Relaxed structures from a DFT study of an adlayer of NH on Co/Si-terminated CoSi2(110)

They can include metastable forms and reference structures, such as a clean host or a free molecule. Learned potentials proposed many of the starting structures, and made any amorphous part.

A slab (Co30H10N10Si60), relaxed in rev-vdW-DF2 with the first 54 atoms held:
110
Lattice="11.3475 0 0 -3.7825 10.6985 0 0 0 25" pbc="T T F"
Co 0 0 6
Si 6.935 0.446 6
Si 9.456 1.337 6
Co 5.043 1.783 6
Si 0.63 2.229 6
Si 3.152 3.12 6
Co -1.261 3.566 6
Si 5.674 4.012 6
Si 8.195 4.904 6
Co 3.783 5.349 6
Si -0.63 5.795 6
Si 1.891 6.687 6
Co -2.522 7.132 6
Si 4.413 7.578 6
Si 6.935 8.47 6
Co 2.522 8.915 6
Si -1.891 9.361 6
Si 0.63 10.253 6
Si 1.261 0.446 7.891
Co 8.195 0.892 7.891
Si 3.783 1.337 7.891
Si 6.304 2.229 7.891
Co 1.891 2.675 7.891
Si 8.826 3.12 7.891
Si 0 4.012 7.891
Co 6.935 4.458 7.891
Si 2.522 4.904 7.891
Si 5.043 5.795 7.891
Co 0.63 6.241 7.891
Si 7.565 6.687 7.891
Si -1.261 7.578 7.891
Co 5.674 8.024 7.891
Si 1.261 8.47 7.891
Si 3.782 9.361 7.891
Co -0.63 9.807 7.891
Si 6.304 10.253 7.891
Co 0 0 9.783
Si 6.935 0.446 9.783
Si 9.456 1.337 9.783
Co 5.043 1.783 9.783
Si 0.63 2.229 9.783
Si 3.152 3.12 9.783
Co -1.261 3.566 9.783
Si 5.674 4.012 9.783
Si 8.195 4.904 9.783
Co 3.783 5.349 9.783
Si -0.63 5.795 9.783
Si 1.891 6.687 9.783
Co -2.522 7.132 9.783
Si 4.413 7.578 9.783
Si 6.935 8.47 9.783
Co 2.522 8.915 9.783
Si -1.891 9.361 9.783
Si 0.63 10.253 9.783
Si 1.321 0.516 11.496
Si 5.103 5.865 11.496
Si 3.747 1.359 11.635
Si 6.407 2.212 11.599
Si -0.001 4.085 11.641
Si 2.531 4.865 11.56
Si 7.53 6.708 11.634
Si -1.158 7.561 11.599
Si 3.781 9.434 11.642
Si 6.313 10.214 11.56
Si 8.815 3.189 11.708
Si 1.25 8.539 11.708
Co 8.329 0.902 11.804
Co 1.824 2.701 11.776
Co 6.856 4.462 11.809
Co 0.764 6.251 11.804
Co 5.606 8.05 11.776
Co -0.709 9.811 11.809
Co 4.385 4.632 13.174
Co -3.18 9.981 13.174
Co 5.022 2.024 13.391
Co -2.543 7.374 13.391
Co -1.204 3.729 13.452
Si 8.358 5.12 13.497
Co 2.578 9.078 13.452
Si 0.793 10.469 13.497
Si 6.808 0.657 13.556
Si -0.757 6.007 13.557
Si 0.849 1.497 13.667
Si 4.632 6.846 13.667
Si 2.911 2.926 13.778
Si 6.693 8.276 13.778
Si 9.383 0.69 13.867
Si 6.24 3.751 13.939
Si 1.818 6.039 13.867
Si -1.325 9.101 13.939
N 10.563 1.989 14.306
N 2.999 7.338 14.306
N 2.783 4.614 14.422
N 6.565 9.963 14.422
N 7.964 0.764 14.873
N 2.004 1.917 14.918
N 7.485 4.464 14.907
N 0.399 6.113 14.873
N 5.787 7.266 14.918
N -0.08 9.813 14.907
H -0.692 2.114 15.326
H 3.091 7.463 15.326
H 2.493 1.147 15.387
H 3.034 4.674 15.419
H 6.275 6.496 15.386
H 6.816 10.023 15.419
H 7.864 4.2 15.816
H 0.3 9.549 15.816
H 7.803 0.684 15.877
H 0.239 6.034 15.877

A slab (Co30H10N10Si60), relaxed in rev-vdW-DF2 with the first 54 atoms held:
110
Lattice="11.3475 0 0 -3.7825 10.6985 0 0 0 25" pbc="T T F"
Co 0 0 6
Si 6.935 0.446 6
Si 9.456 1.337 6
Co 5.043 1.783 6
Si 0.63 2.229 6
Si 3.152 3.12 6
Co -1.261 3.566 6
Si 5.674 4.012 6
Si 8.195 4.904 6
Co 3.783 5.349 6
Si -0.63 5.795 6
Si 1.891 6.687 6
Co -2.522 7.132 6
Si 4.413 7.578 6
Si 6.935 8.47 6
Co 2.522 8.915 6
Si -1.891 9.361 6
Si 0.63 10.253 6
Si 1.261 0.446 7.891
Co 8.195 0.892 7.891
Si 3.783 1.337 7.891
Si 6.304 2.229 7.891
Co 1.891 2.675 7.891
Si 8.826 3.12 7.891
Si 0 4.012 7.891
Co 6.935 4.458 7.891
Si 2.522 4.904 7.891
Si 5.043 5.795 7.891
Co 0.63 6.241 7.891
Si 7.565 6.687 7.891
Si -1.261 7.578 7.891
Co 5.674 8.024 7.891
Si 1.261 8.47 7.891
Si 3.782 9.361 7.891
Co -0.63 9.807 7.891
Si 6.304 10.253 7.891
Co 0 0 9.783
Si 6.935 0.446 9.783
Si 9.456 1.337 9.783
Co 5.043 1.783 9.783
Si 0.63 2.229 9.783
Si 3.152 3.12 9.783
Co -1.261 3.566 9.783
Si 5.674 4.012 9.783
Si 8.195 4.904 9.783
Co 3.783 5.349 9.783
Si -0.63 5.795 9.783
Si 1.891 6.687 9.783
Co -2.522 7.132 9.783
Si 4.413 7.578 9.783
Si 6.935 8.47 9.783
Co 2.522 8.915 9.783
Si -1.891 9.361 9.783
Si 0.63 10.253 9.783
Si 1.291 0.495 11.543
Si 2.464 4.904 11.512
Si 3.728 1.321 11.621
Si 6.478 2.259 11.585
Si 0.018 4.072 11.575
Co 7.01 4.495 11.643
Si 5.094 5.753 11.583
Si -1.263 7.574 11.602
Si 6.322 10.162 11.59
Si 7.496 6.747 11.673
Si 1.213 8.558 11.703
Si 3.745 9.456 11.673
Co 8.354 0.896 11.799
Co 1.842 2.697 11.826
Si 8.937 3.145 11.806
Co 0.677 6.307 11.761
Co 5.489 7.999 11.795
Co -0.744 9.781 11.91
Co 5.013 2.071 13.322
Co 3.882 4.616 13.259
Co -3.175 9.976 13.263
Si 8.437 5.045 13.439
Co 8.698 7.366 13.447
Si 6.784 0.648 13.502
Co -0.973 3.862 13.52
Co 2.495 9.053 13.465
Si 6.04 4.005 13.641
Si -0.571 6.084 13.631
Si 0.749 10.549 13.583
Si 0.773 1.534 13.702
Si 1.973 5.773 13.732
Si 4.463 6.812 13.721
Si 6.578 8.326 13.733
Si 9.334 0.729 13.879
Si 2.983 2.718 13.88
Si -1.272 9.158 14.092
N 10.5 2.021 14.343
N 2.789 7.299 14.368
N 6.502 9.989 14.443
N 7.301 4.549 14.715
N 0.588 5.115 14.651
N -0.969 7.483 14.661
N 7.89 0.806 14.851
N 5.694 7.287 14.877
N 1.89 1.959 14.995
N -0.183 10.14 15.064
H 10.599 2.108 15.365
H 6.183 6.541 15.381
H 2.85 7.37 15.394
H 6.678 9.989 15.457
H 2.303 1.203 15.559
H 7.513 4.21 15.654
H 0.616 4.95 15.662
H -1.073 7.316 15.667
H 7.7 0.706 15.848
H 0.323 9.759 15.868

A slab (Co30H10N10Si60), relaxed in rev-vdW-DF2 with the first 54 atoms held:
110
Lattice="11.3475 0 0 -3.7825 10.6985 0 0 0 25" pbc="T T F"
Co 0 0 6
Si 6.935 0.446 6
Si 9.456 1.337 6
Co 5.043 1.783 6
Si 0.63 2.229 6
Si 3.152 3.12 6
Co -1.261 3.566 6
Si 5.674 4.012 6
Si 8.195 4.904 6
Co 3.783 5.349 6
Si -0.63 5.795 6
Si 1.891 6.687 6
Co -2.522 7.132 6
Si 4.413 7.578 6
Si 6.935 8.47 6
Co 2.522 8.915 6
Si -1.891 9.361 6
Si 0.63 10.253 6
Si 1.261 0.446 7.891
Co 8.195 0.892 7.891
Si 3.783 1.337 7.891
Si 6.304 2.229 7.891
Co 1.891 2.675 7.891
Si 8.826 3.12 7.891
Si 0 4.012 7.891
Co 6.935 4.458 7.891
Si 2.522 4.904 7.891
Si 5.043 5.795 7.891
Co 0.63 6.241 7.891
Si 7.565 6.687 7.891
Si -1.261 7.578 7.891
Co 5.674 8.024 7.891
Si 1.261 8.47 7.891
Si 3.782 9.361 7.891
Co -0.63 9.807 7.891
Si 6.304 10.253 7.891
Co 0 0 9.783
Si 6.935 0.446 9.783
Si 9.456 1.337 9.783
Co 5.043 1.783 9.783
Si 0.63 2.229 9.783
Si 3.152 3.12 9.783
Co -1.261 3.566 9.783
Si 5.674 4.012 9.783
Si 8.195 4.904 9.783
Co 3.783 5.349 9.783
Si -0.63 5.795 9.783
Si 1.891 6.687 9.783
Co -2.522 7.132 9.783
Si 4.413 7.578 9.783
Si 6.935 8.47 9.783
Co 2.522 8.915 9.783
Si -1.891 9.361 9.783
Si 0.63 10.253 9.783
Si 1.291 0.496 11.544
Si 2.464 4.904 11.512
Si 3.728 1.321 11.62
Si 6.478 2.26 11.585
Si 0.018 4.072 11.575
Co 7.012 4.495 11.641
Si 5.095 5.752 11.584
Si -1.263 7.574 11.602
Si 6.323 10.162 11.591
Si 7.496 6.747 11.673
Si 1.212 8.559 11.703
Si 3.745 9.456 11.674
Co 8.354 0.897 11.799
Co 1.843 2.697 11.827
Si 8.938 3.145 11.806
Co 0.677 6.307 11.762
Co 5.489 7.999 11.796
Co -0.744 9.781 11.91
Co 5.012 2.071 13.322
Co 3.88 4.615 13.259
Co -3.176 9.976 13.263
Si 8.437 5.045 13.438
Co 8.698 7.366 13.448
Si 6.784 0.646 13.501
Co -0.973 3.861 13.52
Co 2.495 9.051 13.465
Si 6.039 4.005 13.639
Si -0.571 6.084 13.631
Si 0.748 10.548 13.584
Si 0.773 1.534 13.703
Si 1.973 5.772 13.733
Si 4.463 6.811 13.722
Si 6.577 8.326 13.733
Si 9.333 0.73 13.879
Si 2.983 2.717 13.884
Si -1.272 9.158 14.091
N 10.5 2.021 14.343
N 2.789 7.298 14.369
N 6.5 9.989 14.444
N 7.3 4.547 14.714
N 0.587 5.116 14.652
N -0.969 7.483 14.661
N 7.889 0.807 14.851
N 5.693 7.286 14.877
N 1.889 1.958 14.998
N -0.184 10.14 15.065
H 10.6 2.109 15.365
H 6.182 6.54 15.382
H 2.851 7.371 15.395
H 6.676 9.988 15.458
H 2.303 1.201 15.559
H 7.513 4.205 15.651
H 0.615 4.952 15.663
H -1.073 7.316 15.667
H 7.699 0.695 15.847
H 0.324 9.754 15.865

A slab (Co30H11N11Si60), relaxed in rev-vdW-DF2 with the first 54 atoms held:
112
Lattice="11.3475 0 0 -3.7825 10.6985 0 0 0 25" pbc="T T F"
Co 0 0 6
Si 6.935 0.446 6
Si 9.456 1.337 6
Co 5.043 1.783 6
Si 0.63 2.229 6
Si 3.152 3.12 6
Co -1.261 3.566 6
Si 5.674 4.012 6
Si 8.195 4.904 6
Co 3.783 5.349 6
Si -0.63 5.795 6
Si 1.891 6.687 6
Co -2.522 7.132 6
Si 4.413 7.578 6
Si 6.935 8.47 6
Co 2.522 8.915 6
Si -1.891 9.361 6
Si 0.63 10.253 6
Si 1.261 0.446 7.891
Co 8.195 0.892 7.891
Si 3.783 1.337 7.891
Si 6.304 2.229 7.891
Co 1.891 2.675 7.891
Si 8.826 3.12 7.891
Si 0 4.012 7.891
Co 6.935 4.458 7.891
Si 2.522 4.904 7.891
Si 5.043 5.795 7.891
Co 0.63 6.241 7.891
Si 7.565 6.687 7.891
Si -1.261 7.578 7.891
Co 5.674 8.024 7.891
Si 1.261 8.47 7.891
Si 3.782 9.361 7.891
Co -0.63 9.807 7.891
Si 6.304 10.253 7.891
Co 0 0 9.783
Si 6.935 0.446 9.783
Si 9.456 1.337 9.783
Co 5.043 1.783 9.783
Si 0.63 2.229 9.783
Si 3.152 3.12 9.783
Co -1.261 3.566 9.783
Si 5.674 4.012 9.783
Si 8.195 4.904 9.783
Co 3.783 5.349 9.783
Si -0.63 5.795 9.783
Si 1.891 6.687 9.783
Co -2.522 7.132 9.783
Si 4.413 7.578 9.783
Si 6.935 8.47 9.783
Co 2.522 8.915 9.783
Si -1.891 9.361 9.783
Si 0.63 10.253 9.783
Si 1.318 0.494 11.519
Si 5.134 5.876 11.478
Si 3.762 1.335 11.646
Si 6.462 2.231 11.57
Si 0.025 4.057 11.558
Si 2.542 4.862 11.564
Si 7.518 6.755 11.649
Si -1.21 7.558 11.585
Si 6.338 10.211 11.58
Si 1.249 8.529 11.708
Si 3.759 9.476 11.662
Co 8.361 0.927 11.807
Co 1.833 2.693 11.764
Si 8.919 3.195 11.798
Co 6.902 4.481 11.791
Co 5.538 8.074 11.766
Co 0.745 6.25 11.865
Co -0.707 9.771 11.879
Co 4.486 4.626 13.141
Co -3.138 9.979 13.237
Co 5.112 2.024 13.35
Si 8.453 5.093 13.45
Co 8.726 7.384 13.393
Si 6.863 0.615 13.546
Co -0.958 3.908 13.499
Co 2.563 9.004 13.462
Si 0.84 10.493 13.521
Si 4.556 6.869 13.639
Si 0.869 1.539 13.671
Si 3.01 2.857 13.739
Si -0.664 6.183 13.659
Si 6.623 8.361 13.729
Si 9.417 0.762 13.866
Si 6.329 3.752 13.922
Si 1.849 5.768 13.88
Si -1.259 9.251 14.092
N 10.598 2.057 14.308
N 2.867 7.221 14.347
N 2.99 4.514 14.431
N 6.57 10.021 14.437
N -1 7.607 14.692
N 0.392 5.233 14.766
N 7.995 0.799 14.875
N 2.057 1.917 14.896
N 7.578 4.467 14.886
N 5.731 7.326 14.867
N -0.102 10.208 15.019
H 2.548 1.111 15.315
H -0.644 2.144 15.33
H 3.249 4.553 15.425
H 6.213 6.573 15.369
H 3.005 7.334 15.363
H 6.758 10.027 15.448
H 8.009 4.09 15.73
H -1.112 7.442 15.697
H 0.321 5.13 15.784
H 0.384 9.821 15.832
H 7.844 0.604 15.865

A slab (Co30H11N11Si60), relaxed in rev-vdW-DF2 with the first 54 atoms held:
112
Lattice="11.3475 0 0 -3.7825 10.6985 0 0 0 25" pbc="T T F"
Co 0 0 6
Si 6.935 0.446 6
Si 9.456 1.337 6
Co 5.043 1.783 6
Si 0.63 2.229 6
Si 3.152 3.12 6
Co -1.261 3.566 6
Si 5.674 4.012 6
Si 8.195 4.904 6
Co 3.783 5.349 6
Si -0.63 5.795 6
Si 1.891 6.687 6
Co -2.522 7.132 6
Si 4.413 7.578 6
Si 6.935 8.47 6
Co 2.522 8.915 6
Si -1.891 9.361 6
Si 0.63 10.253 6
Si 1.261 0.446 7.891
Co 8.195 0.892 7.891
Si 3.783 1.337 7.891
Si 6.304 2.229 7.891
Co 1.891 2.675 7.891
Si 8.826 3.12 7.891
Si 0 4.012 7.891
Co 6.935 4.458 7.891
Si 2.522 4.904 7.891
Si 5.043 5.795 7.891
Co 0.63 6.241 7.891
Si 7.565 6.687 7.891
Si -1.261 7.578 7.891
Co 5.674 8.024 7.891
Si 1.261 8.47 7.891
Si 3.782 9.361 7.891
Co -0.63 9.807 7.891
Si 6.304 10.253 7.891
Co 0 0 9.783
Si 6.935 0.446 9.783
Si 9.456 1.337 9.783
Co 5.043 1.783 9.783
Si 0.63 2.229 9.783
Si 3.152 3.12 9.783
Co -1.261 3.566 9.783
Si 5.674 4.012 9.783
Si 8.195 4.904 9.783
Co 3.783 5.349 9.783
Si -0.63 5.795 9.783
Si 1.891 6.687 9.783
Co -2.522 7.132 9.783
Si 4.413 7.578 9.783
Si 6.935 8.47 9.783
Co 2.522 8.915 9.783
Si -1.891 9.361 9.783
Si 0.63 10.253 9.783
Si 1.336 0.5 11.504
Si 5.129 5.867 11.479
Si 3.738 1.349 11.638
Si 6.401 2.21 11.597
Si 0.008 4.091 11.619
Si 2.533 4.869 11.556
Si -1.216 7.559 11.644
Si 3.79 9.43 11.643
Si 6.34 10.22 11.585
Si 8.799 3.174 11.663
Si 7.598 6.722 11.683
Si 1.249 8.542 11.719
Co 8.335 0.9 11.823
Co 1.807 2.706 11.768
Co 6.866 4.462 11.817
Co 0.765 6.269 11.815
Co 5.623 8.046 11.763
Co -0.695 9.787 11.786
Co 4.422 4.64 13.158
Co -3.143 9.989 13.203
Co 5.032 2.028 13.378
Co -1.19 3.596 13.394
Si 8.397 5.017 13.488
Si -0.686 5.808 13.529
Co -2.464 7.266 13.518
Co 2.582 9.074 13.463
Si 0.78 10.452 13.469
Si 6.806 0.65 13.566
Si 0.862 1.492 13.693
Si 2.914 2.964 13.735
Si 4.671 6.844 13.654
Si 6.713 8.306 13.729
Si 9.4 0.653 13.898
Si 1.853 6.056 13.857
Si 6.25 3.739 13.951
N 3.039 7.346 14.315
N 10.579 1.938 14.368
N 2.831 4.64 14.4
Si -1.546 9.297 14.464
N 6.578 9.934 14.457
N 7.965 0.72 14.886
N 2.026 1.986 14.909
N 7.524 4.408 14.911
N 0.432 6.022 14.883
N 5.879 7.24 14.856
N -0.065 10.038 14.972
H 3.123 7.459 15.337
N -1.979 7.883 15.296
H 2.538 1.254 15.412
H -0.685 2.085 15.383
H 3.083 4.684 15.397
H 6.369 6.501 15.368
H 6.778 9.929 15.466
H 7.908 4.118 15.81
H 0.374 5.528 15.778
H -1.278 7.371 15.84
H 0.43 9.777 15.827
H 7.801 0.649 15.89

A slab (Co30H11N11Si60), relaxed in rev-vdW-DF2 with the first 54 atoms held:
112
Lattice="11.3475 0 0 -3.7825 10.6985 0 0 0 25" pbc="T T F"
Co 0 0 6
Si 6.935 0.446 6
Si 9.456 1.337 6
Co 5.043 1.783 6
Si 0.63 2.229 6
Si 3.152 3.12 6
Co -1.261 3.566 6
Si 5.674 4.012 6
Si 8.195 4.904 6
Co 3.783 5.349 6
Si -0.63 5.795 6
Si 1.891 6.687 6
Co -2.522 7.132 6
Si 4.413 7.578 6
Si 6.935 8.47 6
Co 2.522 8.915 6
Si -1.891 9.361 6
Si 0.63 10.253 6
Si 1.261 0.446 7.891
Co 8.195 0.892 7.891
Si 3.783 1.337 7.891
Si 6.304 2.229 7.891
Co 1.891 2.675 7.891
Si 8.826 3.12 7.891
Si 0 4.012 7.891
Co 6.935 4.458 7.891
Si 2.522 4.904 7.891
Si 5.043 5.795 7.891
Co 0.63 6.241 7.891
Si 7.565 6.687 7.891
Si -1.261 7.578 7.891
Co 5.674 8.024 7.891
Si 1.261 8.47 7.891
Si 3.782 9.361 7.891
Co -0.63 9.807 7.891
Si 6.304 10.253 7.891
Co 0 0 9.783
Si 6.935 0.446 9.783
Si 9.456 1.337 9.783
Co 5.043 1.783 9.783
Si 0.63 2.229 9.783
Si 3.152 3.12 9.783
Co -1.261 3.566 9.783
Si 5.674 4.012 9.783
Si 8.195 4.904 9.783
Co 3.783 5.349 9.783
Si -0.63 5.795 9.783
Si 1.891 6.687 9.783
Co -2.522 7.132 9.783
Si 4.413 7.578 9.783
Si 6.935 8.47 9.783
Co 2.522 8.915 9.783
Si -1.891 9.361 9.783
Si 0.63 10.253 9.783
Si 0.052 4.06 11.503
Si 5.139 5.821 11.503
Si -1.162 7.581 11.543
Si 1.316 0.501 11.552
Si 6.395 2.228 11.577
Si 2.607 4.863 11.614
Si 3.795 9.503 11.636
Si 6.333 10.188 11.595
Si 3.771 1.371 11.677
Si 7.521 6.76 11.655
Co 5.503 8.035 11.707
Si 1.284 8.512 11.724
Co 8.347 1.001 11.775
Co 1.815 2.707 11.77
Si 8.946 3.248 11.839
Co -0.664 9.791 11.821
Co 6.941 4.465 11.871
Co 0.75 6.234 11.916
Co 4.594 4.666 13.264
Co -2.533 7.556 13.341
Co -3.32 10.143 13.324
Co 5.053 2.048 13.409
Co -0.854 4.057 13.469
Si 8.501 5.246 13.489
Co 2.647 9.069 13.483
Si 0.945 10.493 13.454
Si 4.562 6.953 13.622
Si 6.742 8.337 13.56
Si 7.262 0.545 13.707
Si 9.821 0.683 13.691
Si 3.01 2.985 13.68
Si -0.619 6.348 13.724
Si 0.915 1.602 13.788
Si 1.874 5.844 13.914
Si 6.507 3.753 14.027
Si -1.31 9.474 14.074
N -0.73 2.222 14.299
N 2.885 7.292 14.352
N 3.012 4.597 14.463
N 6.718 2.036 14.572
N -0.991 7.81 14.68
N 8.614 0.082 14.807
N 0.416 5.396 14.84
N 5.702 7.615 14.785
N 2.159 2.047 14.922
N -0.034 10.356 14.949
N 7.612 4.737 14.96
H 2.678 1.255 15.331
H -0.788 2.253 15.329
H 4.956 9.879 15.276
H 3.028 7.404 15.367
H 3.161 4.529 15.478
H 6.604 1.899 15.584
H 6.104 7.073 15.556
H -1.23 7.633 15.662
H 8.122 4.401 15.78
H 0.396 9.893 15.755
H 0.346 5.274 15.855

A slab (Co30H12N12Si60), relaxed in rev-vdW-DF2 with the first 54 atoms held:
114
Lattice="11.3475 0 0 -3.7825 10.6985 0 0 0 25" pbc="T T F"
Co 0 0 6
Si 6.935 0.446 6
Si 9.456 1.337 6
Co 5.043 1.783 6
Si 0.63 2.229 6
Si 3.152 3.12 6
Co -1.261 3.566 6
Si 5.674 4.012 6
Si 8.195 4.904 6
Co 3.783 5.349 6
Si -0.63 5.795 6
Si 1.891 6.687 6
Co -2.522 7.132 6
Si 4.413 7.578 6
Si 6.935 8.47 6
Co 2.522 8.915 6
Si -1.891 9.361 6
Si 0.63 10.253 6
Si 1.261 0.446 7.891
Co 8.195 0.892 7.891
Si 3.783 1.337 7.891
Si 6.304 2.229 7.891
Co 1.891 2.675 7.891
Si 8.826 3.12 7.891
Si 0 4.012 7.891
Co 6.935 4.458 7.891
Si 2.522 4.904 7.891
Si 5.043 5.795 7.891
Co 0.63 6.241 7.891
Si 7.565 6.687 7.891
Si -1.261 7.578 7.891
Co 5.674 8.024 7.891
Si 1.261 8.47 7.891
Si 3.782 9.361 7.891
Co -0.63 9.807 7.891
Si 6.304 10.253 7.891
Co 0 0 9.783
Si 6.935 0.446 9.783
Si 9.456 1.337 9.783
Co 5.043 1.783 9.783
Si 0.63 2.229 9.783
Si 3.152 3.12 9.783
Co -1.261 3.566 9.783
Si 5.674 4.012 9.783
Si 8.195 4.904 9.783
Co 3.783 5.349 9.783
Si -0.63 5.795 9.783
Si 1.891 6.687 9.783
Co -2.522 7.132 9.783
Si 4.413 7.578 9.783
Si 6.935 8.47 9.783
Co 2.522 8.915 9.783
Si -1.891 9.361 9.783
Si 0.63 10.253 9.783
Co 8.197 0.905 11.601
Si 3.631 1.369 11.624
Si 8.79 3.103 11.643
Si -0.005 4.123 11.595
Si 2.443 4.873 11.601
Co 0.601 6.332 11.606
Si 7.57 6.627 11.637
Si 6.233 10.232 11.616
Si 1.223 0.319 11.67
Co 6.867 4.404 11.729
Si 5.02 5.816 11.684
Si -1.301 7.602 11.694
Si 1.279 8.526 11.704
Si 3.79 9.286 11.696
Co -0.573 9.829 11.702
Si 6.227 2.113 11.777
Co 1.71 2.641 11.77
Co 5.727 8.001 11.777
Co 4.935 0.556 13.253
Si 7.127 0.326 13.424
Co -1.149 3.526 13.372
Co 3.677 5.172 13.423
Si -0.711 5.799 13.444
Co 7.539 10.012 13.386
Si 8.364 4.796 13.53
Si 1.883 6.59 13.479
Co 8.656 7.131 13.548
Si 4.249 7.426 13.492
Si 5.886 3.964 13.625
Co 2.432 8.874 13.584
Si -1.687 9.273 13.55
Si 0.791 1.69 13.692
Si 3.677 2.003 14.286
Si 9.822 0.494 14.463
N 4.375 3.623 14.526
N 0.594 6.094 14.596
N 10.615 2.055 14.674
N 7.167 4.234 14.739
Si 6.775 8.29 14.76
N 8.139 0.463 14.852
N 2.061 1.864 14.884
N 5.151 7.713 14.964
Si 0.741 9.876 14.996
N -0.884 9.331 15.113
N 8.008 7.277 15.348
N 4.642 0.921 15.356
N 6.879 9.943 15.439
H 4.396 3.938 15.506
N 2.061 8.969 15.536
H -0.614 2.46 15.61
H 0.612 5.903 15.6
H 4.062 10.553 15.626
H 2.004 1.301 15.741
H 7.308 3.945 15.708
H 5.518 1.251 15.773
H 7.74 6.424 15.844
H 4.623 7.967 15.805
H -1.224 8.653 15.801
H 1.892 8.089 16.026
H 7.683 10.153 16.039

A slab (Co30H12N12Si60), relaxed in rev-vdW-DF2 with the first 54 atoms held:
114
Lattice="11.3475 0 0 -3.7825 10.6985 0 0 0 25" pbc="T T F"
Co 0 0 6
Si 6.935 0.446 6
Si 9.456 1.337 6
Co 5.043 1.783 6
Si 0.63 2.229 6
Si 3.152 3.12 6
Co -1.261 3.566 6
Si 5.674 4.012 6
Si 8.195 4.904 6
Co 3.783 5.349 6
Si -0.63 5.795 6
Si 1.891 6.687 6
Co -2.522 7.132 6
Si 4.413 7.578 6
Si 6.935 8.47 6
Co 2.522 8.915 6
Si -1.891 9.361 6
Si 0.63 10.253 6
Si 1.261 0.446 7.891
Co 8.195 0.892 7.891
Si 3.783 1.337 7.891
Si 6.304 2.229 7.891
Co 1.891 2.675 7.891
Si 8.826 3.12 7.891
Si 0 4.012 7.891
Co 6.935 4.458 7.891
Si 2.522 4.904 7.891
Si 5.043 5.795 7.891
Co 0.63 6.241 7.891
Si 7.565 6.687 7.891
Si -1.261 7.578 7.891
Co 5.674 8.024 7.891
Si 1.261 8.47 7.891
Si 3.782 9.361 7.891
Co -0.63 9.807 7.891
Si 6.304 10.253 7.891
Co 0 0 9.783
Si 6.935 0.446 9.783
Si 9.456 1.337 9.783
Co 5.043 1.783 9.783
Si 0.63 2.229 9.783
Si 3.152 3.12 9.783
Co -1.261 3.566 9.783
Si 5.674 4.012 9.783
Si 8.195 4.904 9.783
Co 3.783 5.349 9.783
Si -0.63 5.795 9.783
Si 1.891 6.687 9.783
Co -2.522 7.132 9.783
Si 4.413 7.578 9.783
Si 6.935 8.47 9.783
Co 2.522 8.915 9.783
Si -1.891 9.361 9.783
Si 0.63 10.253 9.783
Si 7.527 6.627 11.533
Co 8.22 0.913 11.625
Si 3.64 1.391 11.65
Si 8.732 3.127 11.581
Si 0.005 4.097 11.558
Si 2.453 4.867 11.624
Si 5.015 5.864 11.638
Si 1.257 8.451 11.613
Si 6.243 10.254 11.571
Si 1.241 0.32 11.701
Si 6.267 2.145 11.659
Co 0.537 6.295 11.716
Si -1.337 7.593 11.719
Si 3.786 9.315 11.696
Co 1.685 2.62 11.789
Co -0.531 9.841 11.766
Co 6.819 4.446 11.859
Co 5.772 8.048 11.892
Co -1.104 3.243 13.234
Co 5.042 1.089 13.37
Co 3.79 5.245 13.382
Co 7.46 10.092 13.378
Si 7.129 0.347 13.458
Si 1.924 6.532 13.511
Co 8.255 7.41 13.459
Si 4.176 7.522 13.494
Co 2.323 8.931 13.503
Si -1.808 9.238 13.516
Si -0.49 5.452 13.614
Si 5.852 3.412 13.733
Si 8.317 4.431 13.672
Si 0.685 1.66 13.765
N 9.213 5.914 14.311
Si 3.563 2.203 14.482
Si 9.793 0.477 14.609
Si 6.619 8.238 14.631
N 4.305 3.797 14.674
N 0.794 5.9 14.734
N 10.549 2.029 14.836
N 7.187 3.734 14.825
N 8.107 0.396 14.916
Si 0.668 10.054 14.859
N 1.933 1.98 14.961
N 5.009 7.715 15.03
N -0.941 9.434 15.018
H 9.218 5.964 15.339
N 1.931 9.078 15.436
N 4.51 1.03 15.469
N 6.813 9.834 15.481
H 7.464 3.134 15.607
H 4.429 4.226 15.6
H 1.058 5.414 15.595
H -0.718 2.53 15.726
H 3.974 10.473 15.655
H 4.496 8.059 15.846
H -1.192 8.871 15.835
H 1.846 1.485 15.856
H 1.676 8.197 15.892
H 5.339 1.306 16.002
H 7.697 9.999 15.97
